Relaxed surfaces of CsSb2Zr14Ga4Si8 (Immm)

Miller indices refer to the conventional cell with roughly a = 3.8 Å, b = 3.8 Å, c = 80.4 Å. A slab's termination, or an adsorbate's site, needn't be the most stable one. Unless it was free, the lattice is the bulk crystal's, which may come from another functional.

A (001) slab (2 Cs, 8 Ga, 4 Sb, 16 Si and 28 Zr atoms), relaxed in r2SCAN:
58
Lattice="5.3915 0 0 0.025 5.3915 0 0 0 56.4539" pbc="T T F"
Cs 0 0 8.396
Sb 2.696 0 11.08
Sb 0.012 2.696 11.08
Zr 0 0 12.207
Zr 2.708 2.696 12.164
Zr 2.696 0 14.173
Zr 0.012 2.696 14.173
Ga 0 0 14.92
Ga 2.708 2.696 14.902
Si 4.047 1.35 16.493
Si 1.369 4.041 16.493
Zr 1.353 1.347 17.184
Zr 4.064 4.045 17.184
Zr 4.049 1.348 19.266
Zr 1.367 4.043 19.266
Si 1.354 1.348 19.923
Si 4.063 4.044 19.923
Si 2.696 0 21.478
Si 0.012 2.696 21.478
Zr 0 0 22.129
Zr 2.708 2.696 22.13
Zr 2.696 0 24.223
Zr 0.012 2.696 24.223
Si 0 0 24.906
Si 2.708 2.696 24.906
Ga 4.05 1.348 26.516
Ga 1.367 4.044 26.516
Zr 1.354 1.348 27.137
Zr 4.062 4.043 27.137
Zr 4.05 1.348 29.317
Zr 1.367 4.044 29.317
Ga 1.354 1.348 29.937
Ga 4.062 4.043 29.937
Si 2.696 0 31.548
Si 0.012 2.696 31.548
Zr 0 0 32.231
Zr 2.708 2.696 32.231
Zr 2.696 0 34.324
Zr 0.012 2.696 34.325
Si 0 0 34.976
Si 2.708 2.696 34.976
Si 4.05 1.348 36.531
Si 1.366 4.043 36.531
Zr 1.355 1.347 37.188
Zr 4.062 4.044 37.188
Zr 4.051 1.349 39.27
Zr 1.365 4.043 39.27
Si 1.357 1.346 39.961
Si 4.06 4.046 39.961
Ga 0.012 2.696 41.534
Ga 2.696 0 41.552
Zr 0 0 42.281
Zr 2.708 2.696 42.281
Zr 0.012 2.696 44.247
Zr 2.696 0 44.29
Sb 0 0 45.374
Sb 2.708 2.696 45.373
Cs 0.012 2.696 48.058

A (001) slab with Cs beyond the crystal's formula (2 Cs, 4 Ga, 2 Sb, 8 Si and 14 Zr atoms), relaxed in r2SCAN:
30
Lattice="3.8035 0 0 0 3.8212 0 0 0 56.4539" pbc="T T F"
Cs 0 0 8.347
Sb 1.902 1.911 11.05
Zr 0 0 12.209
Zr 1.902 1.911 14.16
Ga 0 0 14.925
Si 1.902 0 16.5
Zr 0 1.911 17.19
Zr 1.902 0 19.27
Si 0 1.911 19.927
Si 1.902 1.911 21.48
Zr 0 0 22.13
Zr 1.902 1.911 24.223
Si 0 0 24.905
Ga 1.902 0 26.514
Zr 0 1.911 27.139
Zr 1.902 0 29.315
Ga 0 1.911 29.94
Si 1.902 1.911 31.549
Zr 0 0 32.231
Zr 1.902 1.911 34.324
Si 0 0 34.974
Si 1.902 0 36.526
Zr 0 1.911 37.184
Zr 1.902 0 39.264
Si 0 1.911 39.954
Ga 1.902 1.911 41.529
Zr 0 0 42.294
Zr 1.902 1.911 44.245
Sb 0 0 45.404
Cs 1.902 1.911 48.107
